Relaxed crystal structures

Dy4Cu6S9 (P-3m1), relaxed in r2SCAN:
{"group": "P-3m1", "cell": {"a": 11.681, "c": 6.212}, "sites": [["Dy", "2d", "1/3", "2/3", 0.0131], ["Dy", "6g", 0.3343, 0, 0], ["Cu", "6i", 0.1105, 0.8895, 0.3647], ["Cu", "6i", 0.2226, 0.7774, 0.6306], ["S", "6i", 0.1119, 0.8881, 0.7476], ["S", "6i", 0.2203, 0.7797, 0.2533], ["S", "6i", 0.4416, 0.5584, 0.7536]]}

Dy4Zn3Al3As9 (P-3m1), relaxed in r2SCAN:
{"group": "P-3m1", "cell": {"a": 12.333, "c": 6.69}, "sites": [["Dy", "2d", "1/3", "2/3", 0.0172], ["Dy", "6g", 0.341, 0, 0], ["Zn", "6i", 0.1115, 0.8885, 0.349], ["Al", "6i", 0.2282, 0.7718, 0.6069], ["As", "6i", 0.1164, 0.8836, 0.741], ["As", "6i", 0.2216, 0.7784, 0.2459], ["As", "6i", 0.4428, 0.5572, 0.7435]]}

Dy4Be3Al3As9 (P-3m1), relaxed in r2SCAN:
{"group": "P-3m1", "cell": {"a": 12.01, "c": 6.656}, "sites": [["Dy", "2d", "1/3", "2/3", 0.0342], ["Dy", "6g", 0.3329, 0, 0], ["Be", "6i", 0.1114, 0.8886, 0.364], ["Al", "6i", 0.2256, 0.7744, 0.6137], ["As", "6i", 0.1084, 0.8916, 0.724], ["As", "6i", 0.2157, 0.7843, 0.2557], ["As", "6i", 0.4442, 0.5558, 0.7504]]}

Sr2Dy2Cu4Mg2S9 (C2/m), relaxed in r2SCAN:
{"group": "C2/m", "cell": {"a": 13.076, "b": 3.887, "c": 15.508, "beta": 107.21}, "sites": [["Sr", "4i", 0.0329, 0, 0.7469], ["Mg", "4i", 0.2353, 0, 0.5982], ["Dy", "4i", 0.3461, 0, 0.9395], ["Cu", "4i", 0.2316, 0, 0.2259], ["Cu", "4i", 0.4497, 0, 0.5609], ["S", "2a", 0, 0, 0], ["S", "4i", 0.1385, 0, 0.4324], ["S", "4i", 0.3076, 0, 0.108], ["S", "4i", 0.3667, 0, 0.774], ["S", "4i", 0.3743, 0, 0.3601]]}

Dy3Os4Zn5Al7 (P63/mmc), relaxed in r2SCAN:
{"group": "P6_3/mmc", "cell": {"a": 8.729, "c": 9.596}, "sites": [["Dy", "6h", 0.194, 0.388, 0.25], ["Os", "6g", 0.5, 0, 0], ["Os", "2a", 0, 0, 0], ["Al", "12k", 0.1659, 0.3318, 0.5749], ["Al", "2b", 0, 0, 0.25], ["Zn", "6h", 0.5544, 0.1088, 0.25], ["Zn", "4f", "1/3", "2/3", 0.0201]]}

K2Dy2Cu4Sc2S9 (C2/m), relaxed in r2SCAN:
{"group": "C2/m", "cell": {"a": 13.537, "b": 3.862, "c": 15.489, "beta": 109.18}, "sites": [["K", "4i", 0.0263, 0, 0.7647], ["Sc", "4i", 0.2304, 0, 0.6014], ["Dy", "4i", 0.344, 0, 0.9419], ["Cu", "4i", 0.2503, 0, 0.234], ["Cu", "4i", 0.4313, 0, 0.5419], ["S", "2a", 0, 0, 0], ["S", "4i", 0.1458, 0, 0.4273], ["S", "4i", 0.3035, 0, 0.1057], ["S", "4i", 0.3452, 0, 0.7692], ["S", "4i", 0.3885, 0, 0.3773]]}

Ca6Dy4As6S3 (C2/m), relaxed in r2SCAN:
{"group": "C2/m", "cell": {"a": 7.109, "b": 20.582, "c": 7.198, "beta": 109}, "sites": [["Ca", "4i", 0.2702, 0, 0.7316], ["Ca", "8j", 0.2658, 0.1077, 0.2686], ["Dy", "8j", 0.2468, 0.3013, 0.2438], ["S", "2d", 0, 0.5, 0.5], ["S", "4h", 0, 0.098, 0.5], ["As", "4g", 0, 0.4012, 0], ["As", "4g", 0, 0.1997, 0], ["As", "4h", 0, 0.2928, 0.5]]}

Na2Dy2Cu4Sc2S9 (C2/m), relaxed in r2SCAN:
{"group": "C2/m", "cell": {"a": 13.333, "b": 3.832, "c": 15.409, "beta": 110.89}, "sites": [["Na", "4i", 0.0199, 0, 0.7709], ["Sc", "4i", 0.2317, 0, 0.601], ["Dy", "4i", 0.3416, 0, 0.9414], ["Cu", "4i", 0.2468, 0, 0.2326], ["Cu", "4i", 0.4303, 0, 0.5414], ["S", "2a", 0, 0, 0], ["S", "4i", 0.1407, 0, 0.4223], ["S", "4i", 0.3128, 0, 0.112], ["S", "4i", 0.355, 0, 0.7726], ["S", "4i", 0.3865, 0, 0.3768]]}
